Relaxed structures from a DFT study of the aqueous equilibrium [Ba(H2O)9]²⁺ + C6H5O7³⁻ ⇌ [Ba(C6H5O7)(H2O)5]⁻ + 4 H2O; ligand, in any protonation state: citrate

They can include metastable forms and fragments. Learned potentials proposed many of the starting structures.

A dissolved species (1 Ba, 6 C, 19 H and 14 O atoms, charge -1, singlet), relaxed in B3LYP-D4 in a continuum of water:
40
pbc="F F F"
Ba 0.213 1.27 -0.835
O -1.227 -4.527 1.373
C -0.896 -3.179 0.968
C 0.363 -3.351 0.095
C 1.175 -2.087 -0.19
O 0.927 -1.408 -1.226
O 2.08 -1.781 0.645
C -0.645 -2.355 2.246
C -0.481 -0.848 2.081
O -0.962 -0.3 1.05
O 0.103 -0.212 3.007
C -2.153 -2.66 0.192
O -3.212 -2.597 0.868
O -2.063 -2.421 -1.044
H 1.019 -4.046 0.637
H 0.066 -3.815 -0.854
H -1.512 -2.496 2.913
H 0.228 -2.762 2.776
O -0.487 3.143 -2.914
O -1.946 0.034 -2.139
O -1.726 3.03 0.42
O 1.383 3.931 -0.912
O 0.456 2.227 1.926
O 2.49 1.259 -2.65
O 2.927 0.656 0.03
H -2.1 -4.494 1.798
H -0.262 2.948 -3.837
H -1.384 3.51 -2.949
H -2.081 -0.865 -1.74
H -2.824 0.44 -2.164
H -1.804 3.959 0.153
H -1.117 3.034 1.188
H 1.139 4.578 -0.234
H 0.831 4.154 -1.684
H 1.21 2.685 2.324
H 0.348 1.37 2.43
H 3.029 1.08 -1.852
H 2.824 2.1 -2.998
H 2.718 -0.285 0.31
H 3.352 1.081 0.789

A dissolved species (1 Ba, 6 C, 15 H and 12 O atoms, charge -1, singlet), relaxed in B3LYP-D4 in a continuum of water:
34
pbc="F F F"
Ba -0.884 -0.096 1.468
O 1.082 0.702 -0.348
C 1.13 -0.009 -1.589
C 1.894 -1.332 -1.347
C 1.176 -2.219 -0.324
O 1.236 -1.882 0.896
O 0.502 -3.204 -0.743
C 1.848 0.873 -2.622
C 1.158 2.228 -2.852
O 0.543 2.75 -1.859
O 1.26 2.767 -3.977
C -0.315 -0.361 -2.078
O -1.222 -0.417 -1.198
O -0.473 -0.606 -3.297
H 1.995 -1.864 -2.302
H 2.895 -1.074 -0.971
H 1.952 0.348 -3.579
H 2.864 1.084 -2.248
O -1.528 2.404 0.191
O 0.907 1.525 2.89
O -0.641 -1.224 4.06
O -1.683 -2.833 0.955
O -3.635 0.201 1.953
H -4.195 -0.489 2.342
H -2.498 -2.952 0.445
H -0.944 2.613 -0.565
H 1.481 2.18 2.463
H -0.99 -2.114 4.224
H 0.866 1.629 -0.625
H -4.209 0.658 1.319
H 0.214 -1.208 4.518
H 0.854 1.803 3.817
H -1.683 3.251 0.634
H -0.958 -3.131 0.351

A dissolved species (1 Ba, 6 C, 17 H and 13 O atoms, charge -1, singlet), relaxed in B3LYP-D4 in a continuum of water:
37
pbc="F F F"
Ba 1.088 -0.52 -0.478
O -1.586 -0.599 0.322
C -2.149 0.371 1.207
C -1.148 0.678 2.352
C -0.421 -0.586 2.82
O 0.691 -0.847 2.26
O -0.962 -1.303 3.699
C -2.498 1.648 0.4
C -1.259 2.253 -0.26
O -0.791 1.687 -1.296
O -0.704 3.245 0.291
C -3.464 -0.247 1.782
O -3.726 -1.417 1.382
O -4.15 0.444 2.568
H -0.399 1.401 2.005
H -1.698 1.139 3.183
H -3.231 1.373 -0.373
H -2.95 2.384 1.078
O 2.452 -2.047 -2.502
O 3.787 -0.785 0.263
O 0.46 -3.235 -0.145
O 1.833 2.078 0.511
O -0.811 -0.61 -2.694
O 2.516 0.772 -2.659
H -2.203 -1.362 0.389
H 1.961 -2.609 -3.12
H 2.662 -1.238 -3.003
H 4.33 -1.526 -0.048
H 4.095 -0.612 1.166
H 0.828 -3.997 -0.616
H 0.109 -3.594 0.684
H 1.041 2.658 0.419
H 2.538 2.535 0.029
H -0.508 -0.428 -3.596
H -1.068 0.268 -2.324
H 2.008 1.36 -3.24
H 3.325 1.267 -2.453

A dissolved species (1 Ba, 6 C, 19 H and 14 O atoms, charge -1, singlet), relaxed in B3LYP-D4 in a continuum of water:
40
pbc="F F F"
Ba 0.182 1.292 -0.818
O -1.207 -4.568 1.306
C -0.891 -3.211 0.918
C 0.378 -3.357 0.055
C 1.182 -2.079 -0.193
O 0.944 -1.381 -1.218
O 2.07 -1.784 0.664
C -0.666 -2.397 2.206
C -0.522 -0.885 2.062
O -0.997 -0.329 1.033
O 0.04 -0.254 3.006
C -2.147 -2.705 0.133
O -3.212 -2.651 0.799
O -2.049 -2.466 -1.102
H 1.034 -4.057 0.591
H 0.095 -3.805 -0.906
H -1.538 -2.558 2.863
H 0.207 -2.797 2.742
O -0.932 3.063 -2.776
O -1.893 -0.018 -2.204
O -1.737 3.058 0.462
O 1.858 3.64 -1.04
O 0.351 2.23 2.024
O 2.009 1.574 -3.041
O 2.769 0.759 0.302
H -2.083 -4.552 1.727
H -1.07 3.992 -2.534
H -0.455 3.101 -3.62
H -2.038 -0.914 -1.807
H -2.773 0.38 -2.275
H -1.81 3.996 0.229
H -1.143 3.028 1.243
H 2.552 3.808 -0.383
H 1.511 4.517 -1.264
H 1.085 2.684 2.462
H 0.253 1.345 2.482
H 2.382 2.388 -2.657
H 2.76 0.967 -3.123
H 2.608 -0.213 0.476
H 2.894 1.156 1.177

A dissolved species with 12 outer waters (1 Ba, 6 C, 39 H and 24 O atoms, charge -1, singlet), relaxed in B3LYP-D4 in a continuum of water:
70
pbc="F F F"
Ba -0.238 -0.427 1.477
O 1.568 0.043 -0.676
C 1.358 -0.765 -1.837
C 1.939 -2.173 -1.566
C 1.246 -2.876 -0.4
O 1.513 -2.488 0.773
O 0.386 -3.773 -0.653
C 2.081 -0.128 -3.039
C 1.568 1.271 -3.368
O 1.284 2.031 -2.393
O 1.463 1.618 -4.577
C -0.175 -0.898 -2.12
O -0.956 -0.617 -1.164
O -0.54 -1.299 -3.248
H 1.842 -2.772 -2.479
H 3.006 -2.047 -1.33
H 2.01 -0.774 -3.919
H 3.149 -0.034 -2.778
O -0.413 2.324 0.833
O 1.587 0.935 3.193
O 0.021 -1.964 3.913
O -1.67 -2.915 1.089
O -2.544 0.569 2.833
H -2.446 0.234 3.752
H -2.378 -2.644 0.458
H -0.773 2.612 -0.042
H 1.962 1.655 2.633
H -0.159 -2.915 3.861
H 1.456 0.97 -1
H -2.414 1.542 2.91
H 0.976 -1.877 4.163
H 1.051 1.382 3.89
H -0.922 2.792 1.531
H -1.018 -3.392 0.529
O -1.623 -0.302 5.295
H -1.041 -1.01 4.92
H -2.03 -0.67 6.093
O -4.592 -0.031 1.111
H -5.309 -0.474 1.587
H -3.905 0.16 1.796
O -3.415 -1.749 -0.75
H -3.854 -1.124 -0.129
H -2.593 -1.284 -1.042
O -1.178 2.934 -1.722
H -1.268 3.877 -1.927
H -0.298 2.674 -2.089
O -0.162 1.998 5.051
H 0.146 2.376 5.888
H -0.689 1.195 5.287
O -0.214 -4.8 -3.089
H 0.029 -4.398 -2.216
H -0.326 -5.743 -2.899
O 0.424 4.107 -5.033
H 0.811 3.218 -4.83
H 0.606 4.635 -4.241
O 2.632 -1.328 4.291
H 2.416 -0.438 3.919
H 2.939 -1.161 5.194
O 2.238 2.82 1.302
H 1.284 2.764 1.046
H 2.373 3.737 1.582
O 1.854 -0.099 -6.635
H 1.722 0.536 -5.883
H 1.351 0.278 -7.372
O 0.611 -2.375 -5.528
H 0.256 -2.006 -4.688
H 1.042 -1.606 -5.962
O -1.7 3.19 3.125
H -2.214 3.965 3.396
H -1.143 2.934 3.9

A dissolved species with 12 outer waters (1 Ba, 6 C, 43 H and 26 O atoms, charge -1, singlet), relaxed in B3LYP-D4 in a continuum of water:
76
pbc="F F F"
Ba 0.099 0.704 -0.505
O -0.85 -5.329 1.381
C -0.611 -3.939 1.086
C 0.654 -3.958 0.203
C 1.329 -2.611 -0.051
O 0.947 -1.908 -1.034
O 2.244 -2.249 0.741
C -0.392 -3.186 2.41
C -0.306 -1.666 2.327
O -0.852 -1.075 1.36
O 0.294 -1.059 3.269
C -1.887 -3.425 0.346
O -2.936 -3.296 1.043
O -1.847 -3.223 -0.896
H 1.377 -4.601 0.723
H 0.4 -4.421 -0.759
H -1.238 -3.405 3.082
H 0.509 -3.578 2.901
O -0.841 1.935 -2.945
O -2.124 -0.623 -1.686
O -1.635 3.018 0.206
O 0.943 3.426 -0.717
O 0.835 1.362 2.207
O 2.278 0.828 -2.602
O 2.985 0.238 -0.053
H -1.623 -5.405 1.98
H -0.927 1.224 -3.618
H -0.201 2.594 -3.289
H -2.048 -1.579 -1.454
H -1.99 -0.589 -2.657
H -2.314 3.063 -0.507
H -0.851 3.49 -0.149
H 1.614 3.867 -0.147
H 1.101 3.72 -1.638
H 1.795 1.561 2.28
H 0.679 0.503 2.682
H 2.823 0.67 -1.798
H 2.525 1.706 -2.927
H 2.829 -0.679 0.3
H 3.288 0.801 0.69
O -3.252 -5.181 2.957
H -3.944 -5.788 2.652
H -3.276 -4.422 2.322
O 2.682 4.516 1.121
H 2.044 4.926 1.768
H 3.303 5.217 0.873
O 0.844 5.439 2.865
H 0.161 4.714 2.866
H 0.378 6.226 2.543
O -1.189 -0.415 -4.311
H -0.325 -0.889 -4.178
H -1.515 -0.668 -5.187
O -3.234 2.855 -2.031
H -2.405 2.56 -2.484
H -3.477 3.689 -2.459
O -4.288 -0.973 0.229
H -3.873 -1.818 0.518
H -3.695 -0.665 -0.481
O -0.89 3.351 2.866
H -1.364 3.354 2.008
H -0.24 2.614 2.738
O 1.208 -1.513 -3.691
H 1.092 -1.834 -2.766
H 1.689 -0.67 -3.546
O 1.044 3.935 -3.474
H 1.85 3.747 -3.982
H 0.722 4.784 -3.815
O 1.798 -2.341 5.125
H 1.237 -1.883 4.445
H 2.108 -1.631 5.706
O 3.507 2.075 1.981
H 3.328 3.011 1.71
H 4.158 2.115 2.697
O -0.86 -4.118 -3.306
H -0.285 -3.422 -3.655
H -1.116 -3.802 -2.41
